Relaxed structures: P4/nmm WO3(001) on Fm-3m LaN(100)

1 cell of WO3(001) on 2 of LaN(100), with [010] along [001]; the film is strained by −0.2% and −0.2% in the plane and +1.0% along its normal. The learned potential PET-MAD placed the film on the substrate, for up to three pairs of terminations. DFT then relaxed up to 6 Å on each side of the interface, with the rest of the substrate held and the rest of the film rigid, and the same atoms of each slab alone.

The interface (18 La, 18 N, 36 O and 12 W atoms), relaxed in r2SCAN+rVV10:
84
Lattice="3.7406 3.7406 0 -3.7406 3.7406 0 0 0 60.48" pbc="T T F"
La 0.002 0.002 6.919
La 0.002 3.743 6.919
N -1.877 5.598 7.013
N 1.864 5.598 7.013
La -1.867 1.871 9.446
N -0.004 3.743 9.365
N 3.737 3.743 9.365
La -1.867 5.611 9.446
La 0 0 12.04
N -1.87 1.87 12.04
N 1.87 1.87 12.04
La 0 3.741 12.04
N 0 0 14.686
La -1.87 1.87 14.686
La 1.87 1.87 14.686
N 0 3.741 14.686
La 0 0 17.331
N -1.87 1.87 17.331
N 1.87 1.87 17.331
La 0 3.741 17.331
N 0 0 19.976
La -1.87 1.87 19.976
La 1.87 1.87 19.976
N 0 3.741 19.976
La 0 0 22.621
N -1.87 1.87 22.621
N 1.87 1.87 22.621
La 0 3.741 22.621
N -3.69 3.715 25.278
N -0.055 3.714 25.279
La -1.871 5.602 25.303
La 1.87 5.605 25.295
N 1.869 5.328 27.641
N 1.869 2.026 27.662
La 0.036 3.725 27.952
La 3.703 3.726 27.953
O -1.872 3.608 29.659
W -1.868 3.529 31.41
O 0.072 3.499 31.438
O -0.067 7.292 31.446
O 1.847 5.386 31.615
O -1.842 5.409 31.716
W 1.872 3.528 32.018
O -1.867 3.502 33.588
O 1.867 3.56 33.736
W -1.868 3.514 35.36
O 0.001 3.533 35.648
O -1.884 5.388 35.647
O 1.888 5.388 35.646
O 0.002 7.241 35.646
W 1.872 3.517 35.936
O -1.869 3.518 37.579
O 1.872 3.519 37.672
W -1.868 3.517 39.315
O 0.001 3.533 39.606
O -1.884 5.388 39.606
O 1.888 5.388 39.605
O 0.002 7.241 39.605
W 1.872 3.517 39.894
O -1.869 3.518 41.537
O 1.872 3.519 41.631
W -1.868 3.517 43.273
O 0.001 3.533 43.565
O -1.884 5.388 43.564
O 1.888 5.388 43.563
O 0.002 7.241 43.563
W 1.872 3.517 43.853
O -1.869 3.518 45.496
O 1.872 3.519 45.589
W -1.868 3.517 47.232
O 0.001 3.533 47.523
O -1.884 5.388 47.523
O 1.888 5.388 47.521
O 0.002 7.241 47.522
W 1.872 3.517 47.811
O -1.868 3.515 49.507
O 1.87 3.522 49.555
W -1.864 3.518 51.221
O -1.905 5.354 51.645
O -0.034 3.549 51.651
O 1.9 5.419 51.652
O 0.034 7.223 51.651
W 1.878 3.519 51.943
O 1.873 3.518 53.626

The strained slab of P4/nmm WO3(001) alone (36 O and 12 W atoms), relaxed in r2SCAN+rVV10:
48
Lattice="3.7406 3.7406 0 -3.7406 3.7406 0 0 0 38.4" pbc="T T F"
O -1.904 3.315 7.199
W -1.905 3.307 8.884
O 0.002 3.283 9.179
O 1.805 5.15 9.174
O -1.867 5.22 9.183
O -0.067 7.095 9.179
W 1.837 3.308 9.604
O -1.901 3.309 11.223
O 1.837 3.313 11.326
W -1.903 3.31 12.959
O -0.033 3.326 13.264
O -1.918 5.18 13.264
O 1.854 5.181 13.262
O -0.032 7.034 13.262
W 1.838 3.31 13.552
O -1.904 3.311 15.195
O 1.838 3.312 15.289
W -1.902 3.31 16.931
O -0.033 3.326 17.222
O -1.918 5.18 17.222
O 1.854 5.181 17.221
O -0.032 7.034 17.221
W 1.838 3.31 17.51
O -1.904 3.311 19.153
O 1.838 3.312 19.247
W -1.902 3.31 20.889
O -0.033 3.326 21.18
O -1.918 5.18 21.18
O 1.854 5.181 21.179
O -0.032 7.034 21.179
W 1.838 3.31 21.469
O -1.904 3.311 23.112
O 1.838 3.312 23.205
W -1.902 3.31 24.848
O -0.033 3.326 25.139
O -1.918 5.18 25.139
O 1.854 5.181 25.137
O -0.032 7.034 25.137
W 1.838 3.31 25.427
O -1.902 3.308 27.123
O 1.836 3.314 27.171
W -1.898 3.311 28.837
O -0.068 3.342 29.267
O -1.94 5.147 29.261
O 1.866 5.212 29.268
O 0 7.016 29.267
W 1.844 3.311 29.559
O 1.839 3.311 31.242
